Relaxed structures from a DFT study of an adlayer of N(CH3)3 on Al-terminated Al3Ti(110)

They can include metastable forms and reference structures, such as a clean host or a free molecule. Learned potentials proposed many of the starting structures, and made any amorphous part.

A slab (Al66C3H9NTi18), relaxed in rev-vdW-DF2 with the first 48 atoms held:
97
Lattice="10.842 0 0 -2.7105 12.9145 0 0 0 25" pbc="T T F"
Al 1.355 2.152 6
Al 4.066 2.152 6
Al 6.776 2.152 6
Al 9.487 2.152 6
Al -1.355 6.457 6
Al 1.355 6.457 6
Al 4.066 6.457 6
Al 6.776 6.457 6
Al -1.355 10.762 6
Al 1.355 10.762 6
Al 4.066 10.762 6
Al 6.776 10.762 6
Al 0 0 7.355
Ti 2.711 0 7.355
Al 5.421 0 7.355
Ti 8.132 0 7.355
Ti 0 4.305 7.355
Al 2.71 4.305 7.355
Ti 5.421 4.305 7.355
Al 8.132 4.305 7.355
Al 0 8.61 7.355
Ti 2.711 8.61 7.355
Al 5.421 8.61 7.355
Ti 8.131 8.61 7.355
Al 1.355 2.152 8.71
Al 4.066 2.152 8.71
Al 6.776 2.152 8.71
Al 9.487 2.152 8.71
Al -1.355 6.457 8.71
Al 1.355 6.457 8.71
Al 4.066 6.457 8.71
Al 6.776 6.457 8.71
Al -1.355 10.762 8.71
Al 1.355 10.762 8.71
Al 4.066 10.762 8.71
Al 6.776 10.762 8.71
Ti 0 0 10.066
Al 2.711 0 10.066
Ti 5.421 0 10.066
Al 8.132 0 10.066
Al 0 4.305 10.066
Ti 2.71 4.305 10.066
Al 5.421 4.305 10.066
Ti 8.132 4.305 10.066
Ti 0 8.61 10.066
Al 2.711 8.61 10.066
Ti 5.421 8.61 10.066
Al 8.131 8.61 10.066
Al 4.069 2.149 11.408
Al 1.355 2.152 11.409
Al 6.779 2.154 11.41
Al 9.489 2.154 11.41
Al -1.356 6.457 11.439
Al 1.356 6.454 11.374
Al 4.065 6.457 11.407
Al 6.773 6.459 11.371
Al -1.357 10.76 11.413
Al 1.353 10.762 11.409
Al 4.062 10.764 11.408
Al 6.776 10.763 11.408
Ti 8.13 0.001 12.783
Ti 0.006 4.313 12.784
Ti 5.423 4.302 12.777
Ti 2.706 8.609 12.776
Ti 8.121 8.606 12.775
Ti -0.001 12.912 12.785
Al 2.718 4.285 12.948
Al 8.146 4.332 13.003
Al -0.013 8.585 12.98
Al 5.411 8.624 12.95
Al 2.71 12.913 12.958
Al 8.13 12.913 12.96
Al 1.371 6.434 13.983
Al 6.75 6.467 13.978
Al 4.067 2.149 14.064
Al 6.779 2.15 14.06
Al 1.352 2.152 14.062
Al 9.489 2.151 14.058
Al 4.062 6.457 14.054
Al -1.363 10.757 14.064
Al 1.35 10.761 14.059
Al 4.061 10.762 14.064
Al 6.775 10.761 14.059
Al 9.477 6.491 14.239
N -1.36 6.572 16.428
H -0.366 4.705 16.532
H 8.156 8.222 16.535
H -0.225 8.362 16.488
H 8.696 4.612 16.576
H 0.737 6.858 16.592
H 7.374 6.622 16.663
C 9.568 5.18 16.93
C -0.194 7.348 16.911
C 8.255 7.212 16.955
H 9.592 5.171 18.034
H -0.207 7.404 18.014
H 8.302 7.264 18.058

A slab (Al66C3H9NTi18), relaxed in rev-vdW-DF2 with the first 48 atoms held:
97
Lattice="10.842 0 0 -2.7105 12.9145 0 0 0 25" pbc="T T F"
Al 1.355 2.152 6
Al 4.066 2.152 6
Al 6.776 2.152 6
Al 9.487 2.152 6
Al -1.355 6.457 6
Al 1.355 6.457 6
Al 4.066 6.457 6
Al 6.776 6.457 6
Al -1.355 10.762 6
Al 1.355 10.762 6
Al 4.066 10.762 6
Al 6.776 10.762 6
Al 0 0 7.355
Ti 2.711 0 7.355
Al 5.421 0 7.355
Ti 8.132 0 7.355
Ti 0 4.305 7.355
Al 2.71 4.305 7.355
Ti 5.421 4.305 7.355
Al 8.132 4.305 7.355
Al 0 8.61 7.355
Ti 2.711 8.61 7.355
Al 5.421 8.61 7.355
Ti 8.131 8.61 7.355
Al 1.355 2.152 8.71
Al 4.066 2.152 8.71
Al 6.776 2.152 8.71
Al 9.487 2.152 8.71
Al -1.355 6.457 8.71
Al 1.355 6.457 8.71
Al 4.066 6.457 8.71
Al 6.776 6.457 8.71
Al -1.355 10.762 8.71
Al 1.355 10.762 8.71
Al 4.066 10.762 8.71
Al 6.776 10.762 8.71
Ti 0 0 10.066
Al 2.711 0 10.066
Ti 5.421 0 10.066
Al 8.132 0 10.066
Al 0 4.305 10.066
Ti 2.71 4.305 10.066
Al 5.421 4.305 10.066
Ti 8.132 4.305 10.066
Ti 0 8.61 10.066
Al 2.711 8.61 10.066
Ti 5.421 8.61 10.066
Al 8.131 8.61 10.066
Al 6.778 2.15 11.411
Al 1.359 2.155 11.408
Al 4.068 2.152 11.409
Al 9.487 2.153 11.411
Al 1.355 6.457 11.41
Al 4.064 6.46 11.409
Al 6.774 6.459 11.41
Al 9.483 6.454 11.407
Al -1.355 10.762 11.407
Al 1.353 10.759 11.376
Al 4.066 10.762 11.44
Al 6.779 10.764 11.369
Ti 2.715 0.001 12.775
Ti 0.001 4.305 12.786
Ti 5.422 4.304 12.782
Ti 2.703 8.617 12.782
Ti 8.129 8.609 12.776
Ti 5.431 12.91 12.777
Al 0.01 0.019 12.95
Al -0.007 8.592 12.948
Al 2.711 4.304 12.958
Al 8.132 4.303 12.96
Al 5.406 8.639 13.004
Al 2.724 12.889 12.98
Al 1.338 10.743 13.986
Al 6.802 10.779 13.975
Al 6.783 2.148 14.059
Al 1.36 2.154 14.065
Al 4.071 2.153 14.059
Al 9.487 2.15 14.063
Al 1.357 6.457 14.062
Al 4.063 6.455 14.057
Al 6.773 6.455 14.061
Al 9.484 6.456 14.063
Al -1.352 10.763 14.054
Al 4.076 10.787 14.242
N 4.049 10.833 16.434
H 2.596 9.292 16.512
H 2.105 11.685 16.512
H 3.447 12.863 16.482
H 4.285 8.736 16.603
H 5.749 12.085 16.617
H 6.092 10.33 16.697
C 3.586 9.517 16.933
C 3.118 11.895 16.885
C 5.388 11.12 16.997
H 3.532 9.525 18.037
H 3.097 11.938 17.988
H 5.335 11.152 18.101

A slab (Al66C3H9NTi18), relaxed in rev-vdW-DF2 with the first 48 atoms held:
97
Lattice="10.842 0 0 -2.7105 12.9145 0 0 0 25" pbc="T T F"
Al 1.355 2.152 6
Al 4.066 2.152 6
Al 6.776 2.152 6
Al 9.487 2.152 6
Al -1.355 6.457 6
Al 1.355 6.457 6
Al 4.066 6.457 6
Al 6.776 6.457 6
Al -1.355 10.762 6
Al 1.355 10.762 6
Al 4.066 10.762 6
Al 6.776 10.762 6
Al 0 0 7.355
Ti 2.711 0 7.355
Al 5.421 0 7.355
Ti 8.132 0 7.355
Ti 0 4.305 7.355
Al 2.71 4.305 7.355
Ti 5.421 4.305 7.355
Al 8.132 4.305 7.355
Al 0 8.61 7.355
Ti 2.711 8.61 7.355
Al 5.421 8.61 7.355
Ti 8.131 8.61 7.355
Al 1.355 2.152 8.71
Al 4.066 2.152 8.71
Al 6.776 2.152 8.71
Al 9.487 2.152 8.71
Al -1.355 6.457 8.71
Al 1.355 6.457 8.71
Al 4.066 6.457 8.71
Al 6.776 6.457 8.71
Al -1.355 10.762 8.71
Al 1.355 10.762 8.71
Al 4.066 10.762 8.71
Al 6.776 10.762 8.71
Ti 0 0 10.066
Al 2.711 0 10.066
Ti 5.421 0 10.066
Al 8.132 0 10.066
Al 0 4.305 10.066
Ti 2.71 4.305 10.066
Al 5.421 4.305 10.066
Ti 8.132 4.305 10.066
Ti 0 8.61 10.066
Al 2.711 8.61 10.066
Ti 5.421 8.61 10.066
Al 8.131 8.61 10.066
Al 1.355 2.152 11.41
Al 4.064 2.151 11.411
Al 6.773 2.151 11.41
Al 9.483 2.155 11.407
Al -1.353 6.458 11.409
Al 1.357 6.459 11.412
Al 4.066 6.456 11.408
Al 6.78 6.455 11.408
Al -1.356 10.765 11.371
Al 1.356 10.761 11.439
Al 4.069 10.759 11.376
Al 6.777 10.762 11.407
Ti 8.128 0.003 12.776
Ti 0 4.306 12.785
Ti 5.421 4.303 12.784
Ti 2.719 8.613 12.776
Ti 8.134 8.61 12.776
Ti -0.007 12.906 12.782
Al 10.833 0.02 12.948
Al 2.711 4.303 12.959
Al 8.131 4.305 12.958
Al 0.013 8.634 12.991
Al 5.428 8.596 12.951
Al 2.695 12.888 12.993
Al -1.375 10.786 13.978
Al 4.089 10.755 13.985
Al 4.062 2.149 14.058
Al 1.358 2.15 14.063
Al 6.772 2.154 14.06
Al 9.484 2.155 14.064
Al -1.352 6.456 14.059
Al 1.36 6.457 14.062
Al 4.065 6.456 14.058
Al 6.779 6.457 14.063
Al 6.778 10.763 14.054
Al 1.358 10.742 14.239
N 1.38 10.684 16.43
H 2.152 8.712 16.526
H 2.719 12.326 16.501
H 0.986 12.761 16.534
H -0.235 9.318 16.593
H 3.381 9.995 16.581
H -0.695 11.049 16.661
C 2.379 9.709 16.928
C 1.734 12.045 16.903
C 0.055 10.308 16.974
H 2.365 9.686 18.032
H 1.764 12.07 18.006
H 0.092 10.28 18.078

A slab (Al66C6H18N2Ti18), relaxed in rev-vdW-DF2 with the first 48 atoms held:
110
Lattice="10.842 0 0 -2.7105 12.9145 0 0 0 25" pbc="T T F"
Al 1.355 2.152 6
Al 4.066 2.152 6
Al 6.776 2.152 6
Al 9.487 2.152 6
Al -1.355 6.457 6
Al 1.355 6.457 6
Al 4.066 6.457 6
Al 6.776 6.457 6
Al -1.355 10.762 6
Al 1.355 10.762 6
Al 4.066 10.762 6
Al 6.776 10.762 6
Al 0 0 7.355
Ti 2.711 0 7.355
Al 5.421 0 7.355
Ti 8.132 0 7.355
Ti 0 4.305 7.355
Al 2.71 4.305 7.355
Ti 5.421 4.305 7.355
Al 8.132 4.305 7.355
Al 0 8.61 7.355
Ti 2.711 8.61 7.355
Al 5.421 8.61 7.355
Ti 8.131 8.61 7.355
Al 1.355 2.152 8.71
Al 4.066 2.152 8.71
Al 6.776 2.152 8.71
Al 9.487 2.152 8.71
Al -1.355 6.457 8.71
Al 1.355 6.457 8.71
Al 4.066 6.457 8.71
Al 6.776 6.457 8.71
Al -1.355 10.762 8.71
Al 1.355 10.762 8.71
Al 4.066 10.762 8.71
Al 6.776 10.762 8.71
Ti 0 0 10.066
Al 2.711 0 10.066
Ti 5.421 0 10.066
Al 8.132 0 10.066
Al 0 4.305 10.066
Ti 2.71 4.305 10.066
Al 5.421 4.305 10.066
Ti 8.132 4.305 10.066
Ti 0 8.61 10.066
Al 2.711 8.61 10.066
Ti 5.421 8.61 10.066
Al 8.131 8.61 10.066
Al 6.772 2.15 11.434
Al 9.487 2.148 11.374
Al 1.352 2.154 11.414
Al 4.061 2.154 11.374
Al 1.351 6.458 11.433
Al 4.067 6.462 11.373
Al 6.774 6.456 11.415
Al 9.482 6.455 11.374
Al -1.349 10.757 11.411
Al 1.361 10.762 11.414
Al 4.068 10.763 11.415
Al 6.78 10.765 11.41
Ti 8.137 0.009 12.788
Ti -0.014 4.307 12.768
Ti 5.408 4.301 12.767
Ti 2.715 8.6 12.786
Ti 8.133 8.61 12.78
Ti 0.002 12.912 12.777
Al 5.428 8.629 12.946
Al -2.703 12.897 12.946
Al 5.435 0.023 12.998
Al 2.69 4.339 12.968
Al 8.111 4.269 12.97
Al 0.014 8.582 13
Al 9.504 2.131 13.982
Al 4.037 2.159 13.98
Al 9.457 6.448 13.98
Al 4.083 6.479 13.98
Al 1.347 2.156 14.062
Al 6.767 6.452 14.063
Al -1.351 10.763 14.065
Al 1.36 10.759 14.061
Al 4.065 10.759 14.064
Al 6.775 10.766 14.067
Al 6.764 2.186 14.224
Al 1.343 6.418 14.224
N 6.76 2.298 16.44
N 1.349 6.301 16.44
H 8.082 3.948 16.497
H 5.627 4.085 16.493
H 0.143 4.564 16.504
H 2.598 4.594 16.48
H 7.538 0.335 16.564
H 5.758 0.44 16.575
H 8.869 2.345 16.626
H 4.67 2.587 16.632
H -0.75 6.102 16.65
H 3.457 6.16 16.607
H 0.429 8.2 16.59
H 2.212 8.229 16.557
C 6.681 0.909 16.945
C 7.997 2.942 16.932
C 5.605 3.079 16.936
C 0.167 5.571 16.946
C 2.561 5.602 16.919
C 1.336 7.692 16.948
H 7.978 3.011 18.035
H 5.64 3.145 18.039
H 0.207 5.504 18.049
H 2.549 5.53 18.023
H 6.684 0.9 18.051
H 1.352 7.698 18.053

A slab (Al66C6H18N2Ti18), relaxed in rev-vdW-DF2 with the first 48 atoms held:
110
Lattice="10.842 0 0 -2.7105 12.9145 0 0 0 25" pbc="T T F"
Al 1.355 2.152 6
Al 4.066 2.152 6
Al 6.776 2.152 6
Al 9.487 2.152 6
Al -1.355 6.457 6
Al 1.355 6.457 6
Al 4.066 6.457 6
Al 6.776 6.457 6
Al -1.355 10.762 6
Al 1.355 10.762 6
Al 4.066 10.762 6
Al 6.776 10.762 6
Al 0 0 7.355
Ti 2.711 0 7.355
Al 5.421 0 7.355
Ti 8.132 0 7.355
Ti 0 4.305 7.355
Al 2.71 4.305 7.355
Ti 5.421 4.305 7.355
Al 8.132 4.305 7.355
Al 0 8.61 7.355
Ti 2.711 8.61 7.355
Al 5.421 8.61 7.355
Ti 8.131 8.61 7.355
Al 1.355 2.152 8.71
Al 4.066 2.152 8.71
Al 6.776 2.152 8.71
Al 9.487 2.152 8.71
Al -1.355 6.457 8.71
Al 1.355 6.457 8.71
Al 4.066 6.457 8.71
Al 6.776 6.457 8.71
Al -1.355 10.762 8.71
Al 1.355 10.762 8.71
Al 4.066 10.762 8.71
Al 6.776 10.762 8.71
Ti 0 0 10.066
Al 2.711 0 10.066
Ti 5.421 0 10.066
Al 8.132 0 10.066
Al 0 4.305 10.066
Ti 2.71 4.305 10.066
Al 5.421 4.305 10.066
Ti 8.132 4.305 10.066
Ti 0 8.61 10.066
Al 2.711 8.61 10.066
Ti 5.421 8.61 10.066
Al 8.131 8.61 10.066
Al 6.773 2.148 11.433
Al 1.354 2.155 11.41
Al 4.062 2.156 11.374
Al 9.49 2.15 11.377
Al 1.352 6.461 11.432
Al 4.069 6.459 11.374
Al 6.775 6.455 11.411
Al 9.483 6.453 11.376
Al -1.35 10.76 11.409
Al 1.358 10.759 11.416
Al 4.068 10.765 11.415
Al 6.78 10.763 11.408
Ti 8.143 0.004 12.777
Ti -0.008 4.317 12.779
Ti 5.413 4.292 12.779
Ti 2.721 8.608 12.776
Ti 8.137 8.608 12.776
Ti 0.005 12.913 12.776
Al 5.432 8.624 12.949
Al -2.7 12.902 12.948
Al 5.434 0.019 12.981
Al 8.11 4.259 12.987
Al 2.689 4.35 12.99
Al 0.013 8.588 12.977
Al 9.518 2.148 13.986
Al 4.046 2.174 13.98
Al 9.468 6.434 13.982
Al 4.098 6.463 13.983
Al 1.358 2.151 14.055
Al 6.779 6.456 14.056
Al -1.346 10.763 14.064
Al 1.367 10.757 14.066
Al 4.075 10.762 14.065
Al 6.782 10.762 14.062
Al 6.783 2.112 14.225
Al 1.365 6.498 14.226
N 6.794 2.011 16.434
N 1.37 6.596 16.434
H 7.814 0.156 16.497
H 5.368 0.447 16.526
H 7.909 3.805 16.544
H 6.139 4.019 16.548
H 0.523 4.661 16.536
H 0.106 8.296 16.499
H 2.57 8.341 16.514
H 8.864 1.588 16.612
H 4.685 2.095 16.633
H 2.304 4.704 16.566
H -0.739 6.725 16.61
H 3.47 6.809 16.639
C 7.901 1.163 16.929
C 5.522 1.452 16.943
C 6.962 3.396 16.928
C 1.394 5.203 16.932
C 0.155 7.283 16.925
C 2.55 7.329 16.943
H 7.871 1.109 18.032
H 5.545 1.398 18.047
H 6.971 3.413 18.033
H 1.38 5.188 18.037
H 0.171 7.344 18.029
H 2.513 7.385 18.047

A slab (Al66C6H18N2Ti18), relaxed in rev-vdW-DF2 with the first 48 atoms held:
110
Lattice="10.842 0 0 -2.7105 12.9145 0 0 0 25" pbc="T T F"
Al 1.355 2.152 6
Al 4.066 2.152 6
Al 6.776 2.152 6
Al 9.487 2.152 6
Al -1.355 6.457 6
Al 1.355 6.457 6
Al 4.066 6.457 6
Al 6.776 6.457 6
Al -1.355 10.762 6
Al 1.355 10.762 6
Al 4.066 10.762 6
Al 6.776 10.762 6
Al 0 0 7.355
Ti 2.711 0 7.355
Al 5.421 0 7.355
Ti 8.132 0 7.355
Ti 0 4.305 7.355
Al 2.71 4.305 7.355
Ti 5.421 4.305 7.355
Al 8.132 4.305 7.355
Al 0 8.61 7.355
Ti 2.711 8.61 7.355
Al 5.421 8.61 7.355
Ti 8.131 8.61 7.355
Al 1.355 2.152 8.71
Al 4.066 2.152 8.71
Al 6.776 2.152 8.71
Al 9.487 2.152 8.71
Al -1.355 6.457 8.71
Al 1.355 6.457 8.71
Al 4.066 6.457 8.71
Al 6.776 6.457 8.71
Al -1.355 10.762 8.71
Al 1.355 10.762 8.71
Al 4.066 10.762 8.71
Al 6.776 10.762 8.71
Ti 0 0 10.066
Al 2.711 0 10.066
Ti 5.421 0 10.066
Al 8.132 0 10.066
Al 0 4.305 10.066
Ti 2.71 4.305 10.066
Al 5.421 4.305 10.066
Ti 8.132 4.305 10.066
Ti 0 8.61 10.066
Al 2.711 8.61 10.066
Ti 5.421 8.61 10.066
Al 8.131 8.61 10.066
Al 9.488 2.148 11.374
Al 1.353 2.155 11.414
Al 4.061 2.154 11.375
Al 6.772 2.151 11.434
Al 1.351 6.46 11.433
Al 4.066 6.463 11.372
Al 6.773 6.456 11.415
Al 9.481 6.456 11.375
Al -1.348 10.758 11.41
Al 1.361 10.762 11.413
Al 4.068 10.765 11.416
Al 6.78 10.765 11.41
Ti 2.713 -0.001 12.778
Ti 8.137 0.011 12.788
Ti -0.013 4.309 12.768
Ti 5.408 4.303 12.767
Ti 2.716 8.602 12.786
Ti 8.134 8.611 12.78
Al 5.428 8.63 12.947
Al -2.703 12.898 12.945
Al 5.436 0.025 12.999
Al 2.69 4.342 12.973
Al 8.112 4.271 12.97
Al 0.014 8.585 12.996
Al 9.504 2.132 13.981
Al 4.037 2.161 13.981
Al 9.459 6.449 13.982
Al 4.086 6.479 13.979
Al 1.348 2.157 14.062
Al 6.77 6.455 14.062
Al -1.35 10.764 14.065
Al 1.361 10.761 14.059
Al 4.066 10.761 14.065
Al 6.776 10.768 14.068
Al 6.764 2.191 14.224
Al 1.345 6.43 14.225
N 6.758 2.305 16.44
N 1.329 6.342 16.442
H 8.123 3.919 16.498
H 5.679 4.124 16.486
H 0.357 4.462 16.491
H 2.791 4.818 16.533
H 0.166 8.107 16.544
H 7.483 0.322 16.569
H 5.707 0.473 16.57
H 8.87 2.297 16.633
H 4.676 2.656 16.63
H -0.73 5.869 16.609
H 1.929 8.366 16.563
H 3.431 6.486 16.658
C 6.64 0.918 16.945
C 8.011 2.915 16.935
C 5.626 3.12 16.933
C 0.241 5.465 16.928
C 1.12 7.722 16.934
C 2.611 5.817 16.957
H 7.99 2.987 18.038
H 5.663 3.19 18.036
H 0.268 5.407 18.032
H 1.101 7.739 18.039
H 6.636 0.91 18.051
H 2.581 5.753 18.061

A slab (Al66C6H18N2Ti18), relaxed in rev-vdW-DF2 with the first 48 atoms held:
110
Lattice="10.842 0 0 -2.7105 12.9145 0 0 0 25" pbc="T T F"
Al 1.355 2.152 6
Al 4.066 2.152 6
Al 6.776 2.152 6
Al 9.487 2.152 6
Al -1.355 6.457 6
Al 1.355 6.457 6
Al 4.066 6.457 6
Al 6.776 6.457 6
Al -1.355 10.762 6
Al 1.355 10.762 6
Al 4.066 10.762 6
Al 6.776 10.762 6
Al 0 0 7.355
Ti 2.711 0 7.355
Al 5.421 0 7.355
Ti 8.132 0 7.355
Ti 0 4.305 7.355
Al 2.71 4.305 7.355
Ti 5.421 4.305 7.355
Al 8.132 4.305 7.355
Al 0 8.61 7.355
Ti 2.711 8.61 7.355
Al 5.421 8.61 7.355
Ti 8.131 8.61 7.355
Al 1.355 2.152 8.71
Al 4.066 2.152 8.71
Al 6.776 2.152 8.71
Al 9.487 2.152 8.71
Al -1.355 6.457 8.71
Al 1.355 6.457 8.71
Al 4.066 6.457 8.71
Al 6.776 6.457 8.71
Al -1.355 10.762 8.71
Al 1.355 10.762 8.71
Al 4.066 10.762 8.71
Al 6.776 10.762 8.71
Ti 0 0 10.066
Al 2.711 0 10.066
Ti 5.421 0 10.066
Al 8.132 0 10.066
Al 0 4.305 10.066
Ti 2.71 4.305 10.066
Al 5.421 4.305 10.066
Ti 8.132 4.305 10.066
Ti 0 8.61 10.066
Al 2.711 8.61 10.066
Ti 5.421 8.61 10.066
Al 8.131 8.61 10.066
Al 1.359 2.15 11.416
Al 4.068 2.156 11.415
Al 6.78 2.154 11.408
Al 9.492 2.151 11.409
Al -1.356 6.46 11.41
Al 1.352 6.461 11.375
Al 4.063 6.453 11.433
Al 6.78 6.455 11.376
Al -1.358 10.766 11.432
Al 1.359 10.764 11.375
Al 4.065 10.76 11.411
Al 6.773 10.758 11.375
Ti 0.005 4.304 12.776
Ti 5.432 4.309 12.777
Ti 2.702 8.598 12.778
Ti 8.124 8.622 12.779
Ti 0.011 12.913 12.776
Ti 5.426 12.913 12.777
Al 5.431 0.014 12.949
Al 8.142 4.292 12.948
Al 2.724 4.324 12.981
Al 5.399 8.565 12.987
Al -0.022 8.655 12.988
Al -2.698 12.893 12.979
Al 1.336 6.479 13.981
Al 6.808 6.453 13.985
Al 6.757 10.74 13.981
Al 1.387 10.767 13.984
Al 1.367 2.148 14.065
Al 4.075 2.154 14.065
Al 6.782 2.153 14.063
Al 9.496 2.154 14.064
Al -1.352 6.457 14.055
Al 4.068 10.762 14.055
Al 4.073 6.419 14.224
Al -1.347 10.801 14.225
N 4.087 6.329 16.433
N -1.338 10.896 16.435
H 5.158 4.503 16.507
H 2.703 4.727 16.525
H 5.152 8.153 16.538
H 3.377 8.318 16.538
H 8.746 8.924 16.54
H -0.318 9.046 16.549
H 8.159 12.532 16.517
H -0.223 12.695 16.511
H 6.168 5.964 16.618
H 1.977 6.357 16.63
H 7.393 10.921 16.623
H 0.751 11.209 16.628
C 5.216 5.514 16.934
C 2.83 5.737 16.941
C 4.216 7.72 16.922
C -1.245 9.503 16.927
C 8.26 11.52 16.936
C -0.191 11.683 16.939
H 5.185 5.464 18.038
H 2.853 5.684 18.045
H 4.222 7.741 18.027
H -1.246 9.484 18.032
H 8.279 11.576 18.04
H -0.225 11.736 18.043

A slab (Al66C9H27N3Ti18), relaxed in rev-vdW-DF2 with the first 48 atoms held:
123
Lattice="10.842 0 0 -2.7105 12.9145 0 0 0 25" pbc="T T F"
Al 1.355 2.152 6
Al 4.066 2.152 6
Al 6.776 2.152 6
Al 9.487 2.152 6
Al -1.355 6.457 6
Al 1.355 6.457 6
Al 4.066 6.457 6
Al 6.776 6.457 6
Al -1.355 10.762 6
Al 1.355 10.762 6
Al 4.066 10.762 6
Al 6.776 10.762 6
Al 0 0 7.355
Ti 2.711 0 7.355
Al 5.421 0 7.355
Ti 8.132 0 7.355
Ti 0 4.305 7.355
Al 2.71 4.305 7.355
Ti 5.421 4.305 7.355
Al 8.132 4.305 7.355
Al 0 8.61 7.355
Ti 2.711 8.61 7.355
Al 5.421 8.61 7.355
Ti 8.131 8.61 7.355
Al 1.355 2.152 8.71
Al 4.066 2.152 8.71
Al 6.776 2.152 8.71
Al 9.487 2.152 8.71
Al -1.355 6.457 8.71
Al 1.355 6.457 8.71
Al 4.066 6.457 8.71
Al 6.776 6.457 8.71
Al -1.355 10.762 8.71
Al 1.355 10.762 8.71
Al 4.066 10.762 8.71
Al 6.776 10.762 8.71
Ti 0 0 10.066
Al 2.711 0 10.066
Ti 5.421 0 10.066
Al 8.132 0 10.066
Al 0 4.305 10.066
Ti 2.71 4.305 10.066
Al 5.421 4.305 10.066
Ti 8.132 4.305 10.066
Ti 0 8.61 10.066
Al 2.711 8.61 10.066
Ti 5.421 8.61 10.066
Al 8.131 8.61 10.066
Al 1.348 2.152 11.383
Al 4.058 2.155 11.435
Al 6.774 2.155 11.374
Al 9.484 2.152 11.419
Al -1.354 6.456 11.376
Al 1.362 6.453 11.435
Al 4.074 6.46 11.383
Al 6.779 6.457 11.417
Al -1.354 10.758 11.376
Al 1.354 10.762 11.416
Al 4.061 10.764 11.376
Al 6.775 10.763 11.429
Ti 2.698 0.001 12.767
Ti -0.004 4.316 12.785
Ti 5.421 4.292 12.786
Ti 2.719 8.604 12.771
Ti 8.137 8.621 12.78
Ti 5.41 12.91 12.769
Al 8.13 4.305 12.931
Al 5.405 0.025 12.951
Al 0.014 8.578 12.952
Al 5.441 8.645 12.989
Al 8.113 12.884 12.967
Al 2.709 4.304 13.056
Al 1.329 2.145 13.993
Al 6.795 2.169 13.983
Al 9.459 6.445 13.987
Al 4.088 6.465 13.991
Al -1.336 10.741 13.983
Al 4.035 10.763 13.983
Al 9.482 2.15 14.07
Al 6.774 6.454 14.065
Al 1.35 10.764 14.061
Al 4.057 2.086 14.217
Al 1.358 6.509 14.219
Al 6.766 10.801 14.213
H -0.68 7.543 16.436
H 0.668 8.711 16.399
H 2.371 12.871 16.354
H 2.683 0.328 16.512
H 6.2 1.342 16.5
N 4.144 1.849 16.461
N 1.256 6.681 16.464
N 6.763 10.919 16.452
H 8.031 12.61 16.498
H 5.586 12.673 16.508
H 5.335 3.586 16.628
H -0.228 5.18 16.586
H 2.941 7.943 16.613
H 5.819 9.033 16.582
H 7.598 8.981 16.557
H -1.971 11.036 16.616
H 4.666 11.151 16.64
H 2.047 1.978 16.732
H 3.582 3.862 16.723
H 1.439 4.586 16.672
C 5.238 0.932 16.84
H 3.298 6.204 16.768
C 0.32 7.763 16.837
C 7.981 11.601 16.934
C 5.589 11.665 16.949
C 2.877 1.302 16.984
C 4.393 3.188 17.03
C 0.768 5.393 16.998
C 2.581 6.994 17.034
C 6.729 9.528 16.952
H 5.265 0.804 17.939
H 0.263 7.857 17.938
H 7.971 11.67 18.039
H 2.936 1.187 18.084
H 4.44 3.14 18.135
H 0.724 5.423 18.103
H 2.514 7.071 18.137
H 6.74 9.512 18.058
H 5.619 11.73 18.054
